Relaxed structures from a DFT study of the aqueous oxidation of the Ge-Ge bond of GeH2(GeH3)-GeH3 (a cluster model of germanium) by H2SO5; 3 further explicit waters, its parts already together, one-step oxidation

They can include metastable forms and fragments. Learned potentials proposed many of the starting structures.

The reactants' complex (3 Ge, 16 H, 8 O and 1 S atoms, singlet), relaxed in B3LYP-D4 in a continuum of water:
28
pbc="F F F"
Ge 1.576 0.098 -1.947
Ge 2.975 -0.276 0.017
Ge 2.781 1.54 1.636
O -0.174 -0.883 1.91
O -0.243 0.244 1.02
S -1.46 1.276 1.476
O -1.094 1.83 2.757
O -2.672 0.454 1.521
O -1.4 2.187 0.346
O -0.964 -2.593 -0.08
O -2.246 0.889 -2.092
O -2.983 -1.048 -0.616
H 2.409 -0.01 -3.244
H 0.944 1.504 -1.909
H 0.432 -0.931 -2.044
H 2.602 -1.623 0.675
H 4.448 -0.397 -0.438
H 2.159 1.055 2.96
H 1.906 2.678 1.073
H 4.173 2.132 1.954
H -0.468 -1.608 1.296
H -2.996 -0.525 0.245
H -1.142 -3.535 0.077
H -0.268 -2.564 -0.76
H -1.465 0.686 -2.633
H -1.913 1.477 -1.381
H -2.691 -0.345 -1.321
H -2.223 -1.714 -0.499

The products' complex (3 Ge, 16 H, 8 O and 1 S atoms, singlet), relaxed in B3LYP-D4 in a continuum of water:
28
pbc="F F F"
Ge -2.818 -2.7 0.039
Ge -0.953 -2.19 1.522
Ge 3.285 0.736 1.236
O 2.182 -0.234 0.126
O -2.218 0.75 2.224
S -1.314 0.833 1.086
O -0.399 1.973 1.142
O -0.359 -0.428 1.167
O -2.015 0.734 -0.2
O 1.479 0.849 -2.05
O 0.734 3.107 -1.075
O -0.827 -0.19 -2.475
H -2.366 -2.549 -1.422
H -4.003 -1.771 0.337
H -3.221 -4.162 0.308
H 0.36 -2.927 1.228
H -1.269 -2.161 3.025
H 2.891 0.358 2.67
H 4.693 0.272 0.848
H 3.049 2.222 0.928
H 1.289 -0.338 0.53
H -0.856 -1.16 -2.455
H 1.831 0.385 -1.188
H 1.209 1.79 -1.741
H 0.264 2.763 -0.276
H 0.057 3.557 -1.603
H -1.298 0.099 -1.655
H 0.593 0.381 -2.275

A reactant or product on its own (8 H, 8 O and 1 S atoms, singlet), relaxed in B3LYP-D4 in a continuum of water:
17
pbc="F F F"
O -0.783 -1.394 -0.512
O -2.443 0.52 -0.277
O 0.596 -1.634 1.676
O 2.149 2.315 -1.437
S 0.975 1.547 -1.099
O 0.988 0.19 -1.652
O -0.298 2.233 -1.23
O 0.973 1.354 0.554
O 2.099 0.566 0.982
H -0.33 -1.556 0.384
H -1.543 -0.701 -0.372
H -3.205 0.462 -0.877
H -1.889 1.248 -0.629
H -0.097 -0.899 -1.056
H 0.117 -1.486 2.509
H 1.046 -2.489 1.783
H 1.644 -0.276 1.253

A reactant or product on its own (2 H, 5 O and 1 S atoms, singlet), relaxed in B3LYP-D4 in a continuum of water:
8
pbc="F F F"
O -0.892 -1.781 0.201
S 0.05 -0.714 0.222
O 1.005 -0.554 1.261
O 0.859 -0.637 -1.113
O -0.919 0.588 0.147
O -0.148 1.801 0.135
H 0.311 -0.823 -1.907
H -0.266 2.121 1.053
